Relaxed structures: amorphous SiO2/HfO2 with an oxide layer of 75% Th and 25% Zr

Each slab has the added oxide between SiO2 below and HfO2 above. Learned potentials melted, quenched and relaxed it. DFT then relaxed only its middle, for up to 12 steps.

A slab (Hf24O112Si24Th6Zr2), relaxed in r2SCAN:
168
Lattice="10.5 0 0 0 10.5 0 0 0 30" pbc="T T F"
O 6.931 1.698 5.377
O 6.355 4.455 5.607
O 7.755 9.486 5.601
O 8.863 3.273 5.726
O 6.727 7.056 5.876
Si 7.271 3.165 6.021
O 9.401 7.14 5.964
Si 6.895 0.259 6.179
O 0.881 2.665 6.214
O 5.298 10.439 6.181
O 4.234 6.1 6.291
Si 8.002 7.991 6.263
Si 5.842 5.8 6.422
O 1.516 6.285 6.43
O 3.029 1.208 6.799
O 3.01 3.944 6.822
Si 10.006 3.238 6.863
Si 2.876 5.554 7.015
Si 10.464 6.344 6.97
Si 2.219 2.569 7.133
O 10.113 4.796 7.309
Si 4.367 0.51 7.385
O 7.133 3.147 7.634
O 7.339 0.576 7.738
O 8.03 8.326 7.848
O 6.109 5.636 8.009
O 9.803 2.257 8.182
O 5.075 1.674 8.287
O 4.183 9.731 8.347
O 10.271 7.116 8.394
Si 6.678 1.872 8.504
O 2.779 5.827 8.615
O 1.797 2.549 8.713
Si 8.895 7.682 9.053
Si 0.353 2.298 9.404
Si 6.439 6.451 9.376
O 5.881 7.992 9.359
O 8.029 6.4 9.512
Si 4.513 8.806 9.618
O 7.039 1.955 10.043
O 3.407 7.716 9.997
Si 2.768 6.245 10.146
O 0.584 0.922 10.196
O 10.311 3.369 10.488
O 9.252 8.413 10.462
O 5.91 5.838 10.753
O 3.51 5.056 10.976
O 4.466 9.715 10.98
O 1.484 6.548 11.093
Si 6.815 2.399 11.579
Si 1.122 1.16 11.727
O 5.574 3.45 11.719
Si 4.967 4.935 11.673
O 1.867 10.238 11.937
Si 9.755 3.133 12.021
O 8.147 3.184 12.038
O 2.148 2.331 12.118
Si 9.293 8.208 12.101
Si 3.348 9.7 12.162
O 10.242 1.61 12.511
Si 1.615 7.274 12.549
O 6.496 1.2 12.565
O 8.819 6.739 12.655
O 0.336 8.231 12.694
O 3.058 8.162 12.709
O 8.387 9.354 12.755
O 10.43 4.214 12.974
O 4.791 5.463 13.198
O 4.055 0.108 13.277
O 2.006 6.265 13.759
Th 1.868 3.735 13.922
O 7.412 5.038 14.028
Th 6.712 10.038 14.015
O 4.191 2.684 14.095
Si 8.44 6.267 14.176
Si 3.763 1.175 14.472
Hf 4.01 6.769 14.563
O 4.953 8.531 14.794
Th 6.094 3.646 14.923
O 7.796 7.627 14.885
O 2.243 1.311 14.979
O 7.307 1.632 15.206
O 9.48 5.759 15.338
O 4.761 0.594 15.582
O 3.182 4.877 15.601
O 0.63 3.196 15.727
O 5.467 6.006 15.867
O 6.937 9.769 16.334
O 3.385 7.427 16.53
O 9.989 0.767 16.684
Hf 4.506 9.407 16.732
Zr 1.32 1.311 16.861
O 2.388 9.764 16.902
Zr 8.037 0.997 16.956
O 5.441 3.715 17.141
Th 10.267 4.658 17.134
Th 7.934 7.763 17.101
O 8.355 3.238 17.245
Hf 4.133 5.441 17.24
O 10.296 7.343 17.291
Hf 1.636 7.941 17.541
O 1.479 3.025 18.042
O 4.638 0.329 18.177
O 2.125 5.944 18.203
O 5.528 8.148 18.165
O 8.616 9.569 18.238
O 8.208 5.67 18.41
Hf 6.867 3.636 18.613
O 7.332 1.577 18.873
O 1.366 0.73 19.015
O 5.268 5.46 19.036
O 1.785 8.194 19.479
O 0.097 4.619 19.765
O 5.27 2.854 19.896
Hf 4.988 0.79 19.964
Hf 1.472 2.737 19.986
Hf 5.348 8.132 20.139
Th 8.796 0.044 20.189
Hf 1.669 6.147 20.225
O 2.82 4.317 20.439
Hf 8.72 5.666 20.378
O 6.464 9.863 20.384
O 7.315 4.244 20.537
O 3.876 9.54 20.487
Hf 1.863 10.055 20.519
Hf 4.784 4.649 20.706
O 3.11 1.576 20.817
O 7.001 7.077 20.848
O 10.38 1.927 20.905
O 3.662 6.799 20.866
O 10.357 6.852 20.923
O 10.496 9.558 20.91
O 1.663 0.492 22.526
O 5.166 0.492 22.525
O 8.661 0.486 22.523
O 1.658 5.741 22.523
O 5.164 5.743 22.521
O 8.667 5.736 22.521
O 1.664 3.017 22.714
O 5.163 3.018 22.712
O 8.663 3.012 22.717
O 1.664 8.267 22.715
O 5.163 8.269 22.712
O 8.665 8.263 22.714
Hf 3.413 1.901 23.006
Hf 6.912 1.899 23.008
Hf 10.414 1.898 23.006
Hf 10.413 7.147 23.007
Hf 3.412 7.153 23.004
Hf 6.912 7.15 23.002
Hf 1.663 4.485 24.105
Hf 5.163 4.486 24.102
Hf 8.663 4.484 24.106
Hf 1.664 9.734 24.107
Hf 5.164 9.735 24.106
Hf 8.663 9.732 24.106
O 3.414 0.526 24.477
O 6.914 0.526 24.482
O 10.411 0.524 24.478
O 3.414 3.336 24.532
O 6.91 3.336 24.532
O 10.415 3.333 24.532
O 3.412 5.777 24.473
O 6.913 5.777 24.474
O 10.411 5.774 24.482
O 3.414 8.584 24.533
O 6.912 8.584 24.529
O 10.414 8.583 24.534

A slab (Hf24O112Si24Th6Zr2), relaxed in r2SCAN:
168
Lattice="10.5 0 0 0 10.5 0 0 0 30" pbc="T T F"
O 0.493 5.216 5.265
O 2.573 7.153 5.453
O 10.473 7.84 5.708
O 10.097 2.412 5.869
Si 1.056 6.641 5.891
O 5.292 7.533 5.973
O 3.752 9.564 6.005
O 7.954 8.522 6.118
Si 0.107 3.94 6.257
O 7.368 5.939 6.333
Si 3.743 7.962 6.305
O 5.491 1.182 6.472
Si 6.806 7.455 6.588
O 10.063 10.273 6.595
O 2.925 1.389 6.744
Si 9.496 8.738 6.66
Si 4.159 0.345 6.897
O 8.011 1.134 7.005
Si 9.605 1.288 6.977
O 1.523 3.655 6.961
O 6.892 3.44 7.125
O 9.396 4.462 7.195
Si 6.64 1.864 7.403
Si 7.82 4.749 7.358
O 1.114 6.364 7.483
Si 2.595 2.684 7.635
O 3.295 7.754 7.87
O 3.906 3.559 7.954
O 6.683 7.696 8.2
O 9.544 8.254 8.222
O 5.128 5.672 8.422
O 4.412 10.347 8.434
O 10.08 1.79 8.471
Si 2.109 6.927 8.615
O 7.615 5.301 8.877
O 6.284 1.548 8.968
O 2.072 2.208 9.071
Si 4.027 4.717 9.075
Si 6.416 6.373 9.085
O 2.72 5.621 9.395
Si 0.541 2.064 9.723
O 1.214 7.791 9.666
Si 10.138 7.999 9.665
Si 4.523 0.047 10.129
O 4.953 3.86 10.132
Si 5.927 2.547 10.226
O 10.233 3.291 10.404
O 0.653 0.801 10.716
O 7.381 3.018 10.7
O 6.128 6.545 10.677
O 3.031 10.338 10.719
O 4.967 1.442 10.905
O 9.28 7.855 10.91
O 5.512 9.474 10.855
Si 8.851 3.473 11.306
O 8.757 5.052 11.559
Si 2.013 0.681 11.678
O 3.911 5.24 12.016
O 2.456 2.16 12.148
Si 5.172 6.21 12.066
Zr 8.228 6.748 12.424
Si 5.616 8.97 12.431
O 8.998 2.455 12.532
O 4.636 7.67 12.493
O 7.131 8.508 12.822
O 1.615 10.207 12.911
O 6.393 5.74 13.046
Zr 2.637 3.99 13.05
O 0.837 4.632 13.329
O 5.102 9.983 13.581
O 9.811 9.314 13.898
Si 9.044 2.064 14.11
O 8.941 6.328 14.133
Si 0.512 10.336 14.087
O 0.074 1.423 14.276
O 7.99 0.957 14.555
O 3.373 4.156 14.786
O 8.92 3.48 14.891
Hf 10.366 4.98 15.066
Si 4.534 10.174 15.113
O 3.945 1.184 15.214
Th 8.056 9.303 15.333
Th 6.773 5.263 15.415
O 1.204 10.114 15.547
O 1.365 6.21 15.68
O 3.772 8.869 15.678
O 6.768 7.496 15.803
O 1.036 3.747 16.176
O 5.834 10.283 16.185
O 6.451 3.24 16.326
O 4.862 5.729 16.373
Hf 2.897 5.079 16.637
Th 1.421 1.653 16.735
O 8.895 5.375 16.679
O 9.422 8.143 16.697
Th 1.323 8.142 16.811
Hf 5.064 1.871 16.866
O 9.778 1.676 17.207
Th 5.111 7.901 17.433
O 3.584 3.219 17.471
O 3.055 6.957 17.575
O 3.491 0.666 17.685
Th 8.398 3.202 17.983
Hf 8.826 6.756 18.239
O 6.34 1.835 18.513
O 7.403 8.339 18.524
O 1.836 4.78 18.637
O 6.942 5.594 18.574
O 0.405 7.022 18.713
O 1.489 9.444 18.671
O 1.449 1.803 19.07
O 9.415 4.972 19.28
O 4.504 9.044 19.269
Hf 2.95 3.337 19.537
Hf 3.151 10.413 19.456
O 8.974 2.301 19.91
O 4.341 4.657 20.005
Hf 0.649 5.444 20.114
O 4.072 1.644 20.213
Hf 0.498 8.635 20.338
Hf 6.096 5.334 20.404
O 9.242 7.547 20.377
Hf 7.717 8.815 20.405
O 9.552 10.145 20.368
Hf 0.059 1.434 20.531
Hf 6.048 1.788 20.492
O 1.485 3.629 20.944
O 6.846 3.57 20.949
O 6.875 0.09 20.972
O 1.57 7.057 21.001
O 6.707 7.154 21.01
O 1.649 10.424 20.998
O 0.324 1.806 22.631
O 5.573 1.808 22.635
O 0.325 5.307 22.627
O 5.574 5.312 22.638
O 0.322 8.806 22.628
O 5.573 8.808 22.638
O 2.853 1.805 22.835
O 8.103 1.805 22.822
O 2.855 5.304 22.832
O 8.104 5.305 22.823
O 2.854 8.807 22.833
O 8.1 8.803 22.829
Hf 1.74 0.054 23.116
Hf 6.988 0.055 23.115
Hf 1.741 3.554 23.117
Hf 6.988 3.554 23.113
Hf 1.741 7.055 23.113
Hf 6.986 7.052 23.121
Hf 4.327 1.805 24.223
Hf 9.574 1.803 24.213
Hf 4.326 5.305 24.224
Hf 9.576 5.302 24.212
Hf 4.326 8.805 24.225
Hf 9.577 8.801 24.214
O 0.373 0.051 24.588
O 3.182 0.056 24.648
O 5.625 0.057 24.594
O 8.432 0.056 24.637
O 0.372 3.557 24.587
O 3.181 3.555 24.649
O 5.623 3.558 24.59
O 8.43 3.552 24.636
O 0.372 7.052 24.584
O 3.18 7.056 24.644
O 5.623 7.056 24.599
O 8.431 7.051 24.642

A slab (Hf24O112Si24Th6Zr2), relaxed in r2SCAN:
168
Lattice="10.5 0 0 0 10.5 0 0 0 30" pbc="T T F"
O 1.267 0.123 5.456
O 2.345 2.781 5.628
O 0.49 7.967 5.561
O 6.557 0.323 5.651
O 9.202 10.196 5.697
O 3.813 0.568 5.768
O 9.549 5.747 5.949
Si 0.176 9.542 6.028
Si 2.338 1.19 6.086
O 1.743 5.409 6.114
O 5.148 8.707 6.057
O 7.135 4.186 6.274
O 4.388 4.452 6.341
Si 0.481 6.482 6.347
Si 5.132 10.328 6.314
O 7.004 6.656 6.37
Si 2.765 4.144 6.483
Si 8.097 5.47 6.65
Si 7.849 10.387 6.582
Si 6.256 7.944 6.989
Si 5.749 4.013 7.165
O 7.51 8.94 7.252
O 0.181 9.492 7.643
O 1.971 1.234 7.669
O 5.652 2.505 7.719
O 7.8 0.941 7.843
O 5.297 0.058 7.939
O 0.517 6.892 7.921
O 2.685 3.723 8.054
O 8.501 5.274 8.225
O 5.387 7.601 8.319
Si 6.307 1.23 8.491
O 5.978 4.854 8.555
Si 0.326 8.301 8.711
Si 2.272 2.344 8.799
O 0.741 2.515 9.393
Si 7.355 5.14 9.381
O 1.696 8.473 9.545
O 9.545 8.306 9.701
Th 9.15 2.152 9.863
Si 5.814 7.495 9.916
O 6.67 1.313 10.043
O 3.268 2.125 10.058
O 7.163 6.574 10.078
O 7.874 3.899 10.228
O 4.658 6.637 10.644
O 6.082 8.903 10.649
O 2.015 0.134 10.941
O 9.223 0.104 11.023
Si 1.908 9.041 11.041
Si 9.476 8.984 11.18
Si 2.885 1.394 11.48
O 3.169 8.389 11.752
O 0.486 8.823 11.818
O 9.665 2.842 11.928
Si 3.805 6.892 11.984
O 2.754 5.675 12.078
Th 6.432 10.46 12.191
O 4.208 0.936 12.295
O 8.502 8.38 12.298
O 1.915 2.096 12.61
O 9.476 5.502 12.857
O 7.292 3.774 13.023
Si 8.911 3.914 12.995
O 4.752 6.951 13.31
O 8.093 0.746 13.396
Th 10.257 0.93 13.412
Th 1.46 5.12 13.713
O 3.999 3.406 13.829
O 1.845 7.415 13.817
Zr 9.074 7.193 14.049
O 5.942 9.231 14.118
O 2.015 10.252 14.059
O 9.595 3.19 14.338
Hf 5.855 3.334 14.313
Hf 3.285 1.554 14.395
O 7.158 6.936 14.416
O 10.29 9.054 14.44
Si 5.678 7.638 14.46
O 5.369 1.361 14.648
Si 1.471 8.78 14.559
O 10.466 6.07 15.078
O 1.988 2.789 15.409
O 5.771 4.884 15.553
O 10.199 0.989 15.712
O 2.414 5.315 15.797
O 4.918 7.805 15.921
O 7.096 2.841 16.119
O 9.022 7.753 16.198
O 1.686 8.554 16.164
O 3.511 0.64 16.383
Hf 9.21 2.658 16.392
Th 5.78 10.392 16.407
Si 1.893 3.929 16.57
O 8.376 4.783 16.627
O 7.999 0.028 16.666
Si 6.797 4.408 16.699
Zr 9.833 9.582 16.655
O 0.261 4.005 16.867
Hf 9.851 6.089 17.073
Th 3.132 7.091 17.266
O 2.956 4.022 17.812
O 6.181 4.805 18.099
O 1.19 6.163 18.072
O 0.826 9.948 18.077
Hf 2.552 0.402 18.164
O 6.214 1.412 18.206
O 9.14 1.839 18.252
O 6.467 9.194 18.334
O 1.507 2.2 18.506
O 3.763 9.336 18.546
O 9.139 9.09 18.587
Hf 7.901 0.207 18.875
O 9.26 6.296 18.96
O 4.373 6.899 19.206
Si 2.844 3.21 19.261
O 3.664 1.719 19.357
Hf 5.34 8.728 19.838
Hf 10.464 2.118 19.92
Hf 5.568 2.196 19.946
O 4.248 3.924 19.938
Hf 5.689 5.454 19.908
Hf 0.259 5.58 19.939
Hf 0.149 9.278 19.978
O 9.707 3.862 20.085
O 1.73 3.813 20.347
O 1.475 0.262 20.412
O 6.462 0.273 20.443
O 9.327 0.399 20.357
O 6.599 7.255 20.432
O 1.099 7.463 20.429
O 6.747 3.74 20.461
O 0.243 2.066 22.072
O 5.489 2.071 22.077
O 0.235 5.57 22.076
O 5.487 5.565 22.062
O 0.236 9.06 22.078
O 5.49 9.061 22.07
O 2.767 2.064 22.271
O 8.016 2.068 22.265
O 2.761 5.565 22.264
O 8.014 5.568 22.274
O 2.764 9.063 22.265
O 8.015 9.069 22.278
Hf 1.652 0.314 22.557
Hf 6.903 0.318 22.561
Hf 1.651 3.815 22.555
Hf 6.9 3.818 22.556
Hf 1.646 7.315 22.559
Hf 6.902 7.317 22.556
Hf 4.237 5.564 23.647
Hf 4.235 2.065 23.66
Hf 9.487 2.067 23.654
Hf 9.485 5.567 23.663
Hf 4.235 9.062 23.653
Hf 9.487 9.066 23.665
O 0.28 0.317 24.027
O 5.529 0.314 24.028
O 0.28 3.818 24.027
O 5.529 3.822 24.028
O 0.279 7.317 24.037
O 5.528 7.311 24.023
O 3.089 0.313 24.084
O 8.34 0.323 24.089
O 3.089 3.816 24.081
O 8.338 3.815 24.084
O 3.088 7.315 24.08
O 8.337 7.318 24.09

A slab (Hf24O112Si24Th6Zr2), relaxed in r2SCAN:
168
Lattice="10.5 0 0 0 10.5 0 0 0 30" pbc="T T F"
O 7.506 3.908 5.305
O 5.923 6.235 5.495
O 10.264 2.8 5.583
Si 8.931 3.667 6.091
O 4.933 3.802 6.138
Si 6.281 4.722 6.066
O 3.517 6.931 6.124
O 5.306 8.948 6.137
O 1.143 0.468 6.213
O 2.437 2.69 6.219
O 4.754 1.205 6.431
O 9.44 5.187 6.401
Si 5.055 7.336 6.361
Si 0.943 2.064 6.498
O 1.452 8.335 6.619
Si 3.985 2.627 6.768
O 1.377 5.684 6.944
Si 2.263 7.018 7.127
Si 4.836 10.209 7.095
Si 1.723 9.815 7.198
O 8.547 2.899 7.474
O 3.308 9.922 7.523
O 6.855 5.044 7.556
Si 10.419 5.594 7.622
O 5.298 7.05 7.948
O 0.447 2.175 8.068
O 3.798 2.827 8.372
O 10.167 6.987 8.399
O 5.816 10.239 8.401
Si 6.586 6.3 8.54
O 7.691 7.498 8.605
O 1.031 9.946 8.619
Si 9.658 3 8.653
O 2.628 7.058 8.707
O 10.247 4.505 8.805
Si 9.064 7.458 9.514
O 6.122 5.574 9.845
O 4.038 9.085 9.832
Si 5.219 10.243 9.938
O 8.937 2.507 10.004
Si 3.979 2.583 9.967
Si 3.179 7.757 10.027
O 5.018 1.353 10.151
O 9.741 8.803 10.154
Si 0.744 9.468 10.157
O 2.598 2.036 10.572
O 8.609 6.44 10.701
O 1.773 8.254 10.749
O 4.401 3.955 10.804
Si 5.054 5.434 11.025
O 3.869 6.606 10.987
O 1.024 0.119 11.259
O 5.93 9.731 11.307
Si 8.916 2.804 11.619
Si 2.291 1.042 11.847
O 10.416 3.167 11.991
O 8.026 4.154 12.003
Si 7.797 5.786 11.964
O 3.584 0.06 12.096
O 6.121 5.792 12.203
O 8.181 1.556 12.377
Si 4.987 9.917 12.691
O 2.069 1.967 13.109
O 8.351 6.452 13.302
O 1.297 5.776 13.435
Th 2.26 7.801 13.39
O 4.55 8.56 13.45
Zr 1.134 3.725 13.486
O 5.879 0.486 13.569
Si 7.563 0.673 13.622
O 8.055 9.65 13.791
O 2.054 9.77 14.252
O 10.331 0.676 14.749
O 10.098 3.769 14.745
O 5.442 4.234 14.746
O 0.026 8.392 14.772
Th 7.645 4.755 14.927
O 7.679 1.605 14.978
O 2.679 4.066 14.984
Zr 8.423 8.017 15.02
Si 0.696 9.877 15.117
O 6.695 6.817 15.34
O 2.72 7.078 15.428
Si 4.15 3.871 15.668
O 9.259 6.238 15.803
Th 0.915 5.699 16.184
O 4.422 2.408 16.346
Th 4.8 7.417 16.333
Th 9.758 2.046 16.414
Th 6.073 0.918 16.641
O 7.774 9.012 16.649
O 0.903 9.966 16.738
O 8.072 3.698 16.843
O 4.245 4.958 16.949
O 4.639 9.628 16.865
O 0.822 3.68 17.046
O 8.287 0.849 17.724
O 9.861 8.041 18.334
O 6.13 2.533 18.444
O 1.906 5.701 18.396
O 5.623 7.674 18.396
O 2.854 8.04 18.396
Hf 1.104 9.159 18.554
Hf 8.3 9.444 18.579
O 6.339 5.18 18.727
O 9.687 5.319 18.714
O 9.749 2.799 18.758
Hf 4.658 3.951 18.772
O 6.195 10.329 18.794
O 2.792 3.092 18.855
Hf 8.033 4.078 18.901
O 2.565 0.03 19.148
Hf 0.951 3.96 19.071
Hf 4.387 9.292 19.067
O 10.169 10.377 19.344
O 7.875 7.891 19.975
Hf 2.624 6.692 20.078
Hf 6.159 6.69 20.109
Hf 9.667 6.782 20.079
Hf 6.269 1.36 20.208
Hf 9.54 1.507 20.277
Hf 2.915 1.639 20.282
O 0.986 7.912 20.322
O 7.848 2.696 20.419
O 4.325 5.32 20.351
O 0.978 2.264 20.518
O 4.665 2.661 20.479
O 4.386 7.882 20.541
O 7.992 5.417 20.646
O 4.523 0.139 20.698
O 7.965 0.112 20.656
O 0.989 5.278 20.701
O 2.712 1.206 22.318
O 6.212 1.21 22.318
O 9.713 1.206 22.319
O 2.71 6.454 22.302
O 6.208 6.458 22.301
O 9.714 6.455 22.305
O 2.711 3.924 22.502
O 6.213 3.929 22.505
O 9.716 3.925 22.5
O 2.711 9.179 22.509
O 6.213 9.183 22.512
O 9.711 9.179 22.509
Hf 0.964 5.041 22.784
Hf 4.462 5.04 22.783
Hf 7.965 5.041 22.781
Hf 0.962 10.293 22.8
Hf 4.462 10.293 22.8
Hf 7.963 10.295 22.802
Hf 2.712 2.456 23.9
Hf 6.213 2.459 23.899
Hf 9.714 2.459 23.899
Hf 2.711 7.7 23.891
Hf 6.211 7.701 23.891
Hf 9.711 7.702 23.892
O 0.965 1.159 24.276
O 4.463 1.159 24.275
O 7.963 1.161 24.277
O 0.962 3.603 24.318
O 4.461 3.602 24.316
O 7.965 3.604 24.314
O 0.965 6.405 24.26
O 4.46 6.404 24.259
O 7.96 6.406 24.255
O 0.96 8.847 24.322
O 4.46 8.845 24.32
O 7.962 8.847 24.324

A slab (Hf24O112Si24Th6Zr2), relaxed in r2SCAN:
168
Lattice="10.5 0 0 0 10.5 0 0 0 30" pbc="T T F"
O 0.204 5.249 5.419
O 2.096 7.242 5.552
O 9.776 2.42 5.673
O 7.091 1.838 5.819
O 10 7.893 5.774
O 7.37 8.236 5.757
O 4.869 7.239 5.888
O 8.949 10.359 5.883
Si 0.604 6.722 6.039
Si 8.625 1.405 6.305
Si 10.411 3.842 6.255
O 4.255 3.054 6.424
Si 3.409 7.758 6.396
Si 8.78 8.806 6.355
O 3.461 9.398 6.421
Si 6.324 7.329 6.609
Si 5.748 2.313 6.706
O 1.421 3.504 6.838
O 7.015 5.874 6.799
O 5.224 0.851 7.228
O 9.135 4.276 7.168
Si 2.862 2.906 7.345
O 2.651 1.291 7.415
Si 3.783 0.12 7.452
O 6.499 3.457 7.578
Si 7.624 4.631 7.622
O 0.657 6.54 7.656
O 8.755 1.414 7.948
O 3.221 7.095 7.875
O 8.639 8.682 8.004
O 6.136 8.044 8.073
Si 1.826 6.92 8.698
O 3.176 3.6 8.804
O 3.758 9.966 8.913
Si 7.291 8.768 8.963
O 7.843 4.937 9.186
O 7.026 10.352 9.211
Si 8.214 1.079 9.427
O 1.557 8.341 9.406
O 1.796 5.62 9.661
O 0.848 2.931 9.865
Si 2.056 4.039 9.942
Si 2.492 9.595 9.874
O 1.582 0.392 9.982
O 7.622 2.445 10.023
O 9.567 0.837 10.33
O 7.446 7.952 10.355
Si 7.765 3.986 10.529
Si 0.558 1.475 10.64
O 3.112 9.082 11.269
O 9.01 4.543 11.41
O 2.501 4.087 11.537
O 6.49 4.099 11.545
Si 6.808 8.233 11.846
O 5.748 9.462 11.803
O 0.997 1.649 12.171
O 1.053 6.33 12.215
Th 9.402 6.521 12.326
O 6.009 6.912 12.355
Si 4.189 9.474 12.371
Si 2.187 5.307 12.679
O 6.734 1.662 12.769
O 8.081 8.446 12.784
Si 6.345 3.198 12.906
O 3.611 6.001 12.864
O 4.026 0.435 12.977
Th 2.737 2.23 13.502
O 4.825 3.361 13.496
Si 4.813 6.846 13.499
O 4.256 8.398 13.583
O 1.711 4.458 13.983
O 7.252 3.823 14.164
Th 6.322 0.105 14.379
O 9.238 6.069 14.367
O 1.207 8.385 14.827
O 5.328 6.248 14.883
O 8.296 0.586 15.092
O 2.097 0.689 15.08
Zr 8.772 4.342 15.546
O 10.386 2.872 15.587
O 6.159 8.818 15.647
Si 1.549 9.747 15.626
O 5.174 1.491 15.729
O 3.208 3.251 15.676
Th 5.479 3.922 15.888
Hf 1.435 4.187 16.19
O 0.048 10.025 16.26
Hf 9.464 1.214 16.411
O 7.353 5.414 16.442
Th 10.245 7.533 16.408
O 10.249 5.294 16.567
Hf 6.359 7.195 16.692
O 8.005 2.779 16.856
O 2.5 9.459 16.892
O 2.249 5.858 16.985
Th 3.361 1.414 17.279
O 8.231 8.1 17.302
O 4.855 5.806 17.367
O 1.797 3.094 17.823
O 5.349 3.02 18.047
Si 3.418 5.987 18.082
O 8.783 0.548 18.232
O 0.58 7.811 18.484
O 6.019 7.924 18.559
O 3.899 10.373 18.621
Hf 7.355 2.16 18.74
O 1.107 0.431 18.761
O 6.288 0.463 18.816
O 3.369 7.367 18.922
Hf 7.491 9.33 18.881
O 10.268 4.034 19.129
Zr 2.204 9.215 19.058
O 3.359 4.829 19.25
O 7.198 4.056 19.506
Hf 1.6 3.749 19.78
O 3.61 2.286 19.952
Hf 5.144 3.9 20.026
Hf 10.175 0.543 20.15
O 9.004 9.187 20.117
Hf 4.746 0.552 20.314
O 8.758 2.076 20.262
O 8.708 6.191 20.34
Hf 10.236 7.386 20.304
Hf 4.92 7.701 20.296
Hf 8.944 4.231 20.51
O 6.07 2.17 20.745
O 0.998 5.717 20.738
O 5.588 5.802 20.698
O 0.912 9.216 20.749
O 3.594 9.245 20.687
O 6.232 9.249 20.715
O 0.922 2.18 20.801
O 4.917 0.495 22.389
O 10.168 0.496 22.387
O 4.917 3.995 22.39
O 10.167 3.994 22.385
O 4.917 7.494 22.386
O 10.166 7.5 22.387
O 2.196 0.499 22.582
O 7.446 0.492 22.587
O 2.195 3.998 22.584
O 7.444 3.991 22.584
O 2.195 7.5 22.579
O 7.445 7.496 22.585
Hf 1.081 2.248 22.87
Hf 6.33 2.242 22.873
Hf 1.081 5.75 22.867
Hf 6.331 5.743 22.872
Hf 1.078 9.249 22.868
Hf 6.33 9.245 22.873
Hf 3.664 0.496 23.973
Hf 8.918 0.494 23.975
Hf 3.667 3.997 23.975
Hf 8.918 3.993 23.971
Hf 3.664 7.497 23.97
Hf 8.917 7.497 23.973
O 4.961 2.244 24.347
O 10.212 2.248 24.343
O 4.963 5.748 24.346
O 10.213 5.749 24.34
O 4.955 9.245 24.341
O 10.209 9.249 24.343
O 2.519 2.248 24.399
O 7.771 2.245 24.4
O 2.521 5.749 24.394
O 7.773 5.743 24.395
O 2.514 9.248 24.398
O 7.766 9.245 24.406
